Relaxed structures: Cmcm ZrTe5(010) on Fm-3m Cu(110)

2 cells of ZrTe5(010) on 13 of Cu(110), with [100] along [3-32]; the film is strained by +5.0% and +1.5% in the plane and −1.7% along its normal. The learned potential PET-MAD placed the film on the substrate, for up to three pairs of terminations. DFT then relaxed up to 6 Å on each side of the interface, with the rest of the substrate held and the rest of the film rigid, and the same atoms of each slab alone.

The interface (130 Cu, 40 Te and 8 Zr atoms), relaxed in r2SCAN+rVV10:
178
Lattice="-7.5718 3.5694 0 -2.5239 -14.2775 0 0 0 38.4" pbc="T T F"
Cu -3.782 -12.495 6.878
Cu -8.83 -8.925 6.878
Cu -6.306 -8.925 6.878
Cu -3.782 -8.925 6.878
Cu -8.83 -5.356 6.878
Cu -6.306 -5.356 6.878
Cu -3.782 -5.356 6.878
Cu -1.258 -5.356 6.878
Cu -6.306 -1.787 6.878
Cu -3.782 -1.787 6.878
Cu -1.258 -1.787 6.878
Cu -6.306 1.783 6.878
Cu -3.782 1.783 6.878
Cu -7.568 -10.71 8.013
Cu -5.044 -10.71 8.013
Cu -2.52 -10.71 8.013
Cu -7.568 -7.14 8.013
Cu -5.044 -7.141 8.013
Cu -2.52 -7.141 8.013
Cu -7.568 -3.571 8.013
Cu -5.044 -3.571 8.013
Cu -2.52 -3.571 8.013
Cu -7.568 -0.002 8.013
Cu -5.044 -0.002 8.013
Cu -2.52 -0.002 8.013
Cu -7.568 3.568 8.013
Cu -6.305 -12.493 9.31
Cu -3.781 -12.493 9.31
Cu -8.829 -8.923 9.31
Cu -6.305 -8.923 9.31
Cu -3.781 -8.923 9.31
Cu -8.829 -5.354 9.31
Cu -6.305 -5.354 9.31
Cu -3.781 -5.354 9.31
Cu -1.257 -5.354 9.31
Cu -6.305 -1.784 9.31
Cu -3.781 -1.784 9.31
Cu -1.257 -1.785 9.31
Cu -6.305 1.785 9.31
Cu -7.57 -10.708 10.545
Cu -5.047 -10.708 10.545
Cu -2.523 -10.708 10.545
Cu -7.57 -7.139 10.545
Cu -5.047 -7.139 10.545
Cu -2.523 -7.139 10.545
Cu -7.57 -3.57 10.545
Cu -5.046 -3.57 10.545
Cu -2.523 -3.57 10.545
Cu -7.57 0 10.545
Cu -5.046 0 10.545
Cu -2.523 0 10.545
Cu -7.57 3.569 10.545
Cu -3.786 -12.493 11.783
Cu -8.834 -8.923 11.783
Cu -6.31 -8.924 11.783
Cu -3.786 -8.924 11.783
Cu -8.834 -5.354 11.783
Cu -6.31 -5.354 11.783
Cu -3.786 -5.354 11.783
Cu -1.262 -5.354 11.783
Cu -6.31 -1.785 11.783
Cu -3.786 -1.785 11.783
Cu -1.262 -1.785 11.783
Cu -6.31 1.785 11.783
Cu -3.786 1.785 11.783
Cu -2.531 -10.69 13.01
Cu -7.568 3.545 13.032
Cu -7.571 -10.718 13.053
Cu -5.05 -10.704 13.061
Cu -7.578 -7.123 13.053
Cu -5.064 -7.12 13.052
Cu -2.532 -7.121 13.06
Cu -7.58 -3.551 13.06
Cu -5.052 -3.569 13.055
Cu -2.526 -3.578 13.059
Cu -7.571 -0.014 13.064
Cu -5.038 -0.014 13.061
Cu -2.526 -0.015 13.053
Cu -3.788 -12.513 14.253
Cu -8.839 -8.923 14.253
Cu -6.324 -8.906 14.314
Cu -3.818 -8.876 14.29
Cu -8.85 -5.304 14.288
Cu -6.33 -5.323 14.291
Cu -3.799 -5.341 14.293
Cu -1.269 -5.347 14.321
Cu -6.311 -1.785 14.301
Cu -3.786 -1.814 14.297
Cu -1.261 -1.825 14.289
Cu -6.291 1.743 14.289
Cu -3.777 1.765 14.32
Cu -2.555 -10.669 15.41
Cu -7.566 -10.73 15.544
Cu -7.62 -7.093 15.545
Cu -2.515 -0.062 15.545
Cu -7.562 3.519 15.475
Cu -5.047 -10.69 15.566
Cu -5.089 -7.085 15.563
Cu -2.553 -7.092 15.591
Cu -5.064 -3.563 15.575
Cu -2.535 -3.596 15.597
Cu -7.576 -3.537 15.588
Cu -7.566 -0.017 15.605
Cu -5.034 -0.049 15.592
Cu -3.808 -12.531 16.694
Cu -8.862 -8.933 16.698
Cu -6.34 -8.881 16.79
Cu -3.834 -8.828 16.814
Cu -8.868 -5.27 16.817
Cu -6.361 -5.336 16.827
Cu -3.82 -5.334 16.842
Cu -1.266 -1.861 16.824
Cu -6.293 1.741 16.805
Cu -3.793 1.725 16.808
Cu -1.251 -5.346 16.87
Cu -6.317 -1.776 16.86
Cu -3.772 -1.823 16.858
Cu -2.61 -10.673 17.71
Cu -7.556 3.522 17.844
Cu -5.03 -10.844 18.027
Cu -7.635 -10.611 18.012
Cu -7.661 -7.104 18.008
Cu -5.073 -3.561 18.035
Cu -2.493 -0.059 18.018
Cu -2.535 -7.066 18.108
Cu -5.083 -7.003 18.09
Cu -7.581 -3.581 18.089
Cu -2.525 -3.594 18.129
Cu -5.047 -0.105 18.133
Cu -7.56 0.005 18.141
Te -5.94 -8.995 19.503
Te -4.192 1.9 19.59
Te -9.495 -7.614 19.945
Te -0.859 0.33 20.109
Te -2.013 -5.141 20.285
Te -5.661 -3.55 20.507
Te -6.735 -0.216 20.7
Zr -8.214 -9.973 21.115
Zr -4.558 -11.344 21.233
Te -2.933 -1.569 21.17
Te -4.637 -6.365 21.265
Te -8.479 -4.854 21.416
Te -3.493 -8.842 22.506
Te -6.363 1.849 22.568
Te -7.327 -7.541 22.705
Zr -3.569 -4.058 22.746
Zr -7.449 -2.359 22.673
Te -2.855 0.638 22.986
Te -2.628 -12.412 23.231
Te -6.4 -10.306 23.334
Te -2.286 -6.187 24.364
Te -6.072 -4.402 24.364
Te -1.085 -3.721 24.359
Te -4.871 -1.936 24.359
Te -5.435 -12.437 26.365
Te -9.221 -10.652 26.365
Te -4.243 -9.966 26.371
Te -8.029 -8.182 26.371
Te -3.581 -4.056 27.82
Te -7.367 -2.271 27.82
Zr -2.945 -12.096 28.022
Zr -6.731 -10.311 28.022
Te -2.894 -7.276 28.447
Te -6.68 -5.491 28.447
Te -0.5 -2.642 28.44
Te -4.286 -0.857 28.44
Te -1.753 -9.77 29.543
Te -5.539 -7.986 29.543
Te -1.641 -0.141 29.526
Te -5.427 1.643 29.526
Zr -1.694 -4.955 29.98
Zr -5.479 -3.17 29.98
Te -4.837 -11.197 30.188
Te -8.623 -9.412 30.188
Te -4.179 -5.291 31.649
Te -7.965 -3.506 31.649
Te -2.992 -2.827 31.641
Te -6.778 -1.042 31.641

The strained slab of Cmcm ZrTe5(010) alone (40 Te and 8 Zr atoms), relaxed in r2SCAN+rVV10:
48
Lattice="-7.5718 3.5694 0 -2.5239 -14.2775 0 0 0 25.6" pbc="T T F"
Te -3.572 -13.341 6.465
Te -7.358 -11.556 6.465
Te -2.384 -10.874 6.466
Te -6.17 -9.089 6.466
Te -1.714 -4.968 7.973
Te -5.5 -3.184 7.973
Zr -4.872 -11.216 8.118
Zr -8.657 -9.431 8.118
Te -4.84 -6.347 8.592
Te -8.626 -4.563 8.592
Te -2.379 -1.807 8.59
Te -6.165 -0.023 8.589
Te -3.632 -8.942 9.673
Te -7.419 -7.157 9.674
Te -3.587 0.786 9.672
Te -7.372 2.572 9.672
Zr -3.606 -4.078 10.146
Zr -7.392 -2.293 10.146
Te -2.977 -12.108 10.287
Te -6.764 -10.322 10.287
Te -2.313 -6.202 11.797
Te -6.099 -4.417 11.797
Te -1.111 -3.736 11.791
Te -4.897 -1.951 11.791
Te -5.462 -12.453 13.798
Te -9.247 -10.668 13.798
Te -4.269 -9.982 13.804
Te -8.055 -8.197 13.804
Te -3.608 -4.071 15.252
Te -7.394 -2.287 15.252
Zr -2.971 -12.111 15.454
Zr -6.757 -10.327 15.454
Te -2.92 -7.291 15.879
Te -6.706 -5.507 15.879
Te -0.526 -2.657 15.872
Te -4.312 -0.872 15.872
Te -1.78 -9.786 16.976
Te -5.566 -8.001 16.976
Te -1.668 -0.157 16.958
Te -5.454 1.628 16.958
Zr -1.72 -4.97 17.413
Zr -5.506 -3.186 17.413
Te -4.864 -11.213 17.62
Te -8.65 -9.428 17.62
Te -4.205 -5.306 19.082
Te -7.991 -3.522 19.082
Te -3.018 -2.842 19.073
Te -6.804 -1.058 19.073
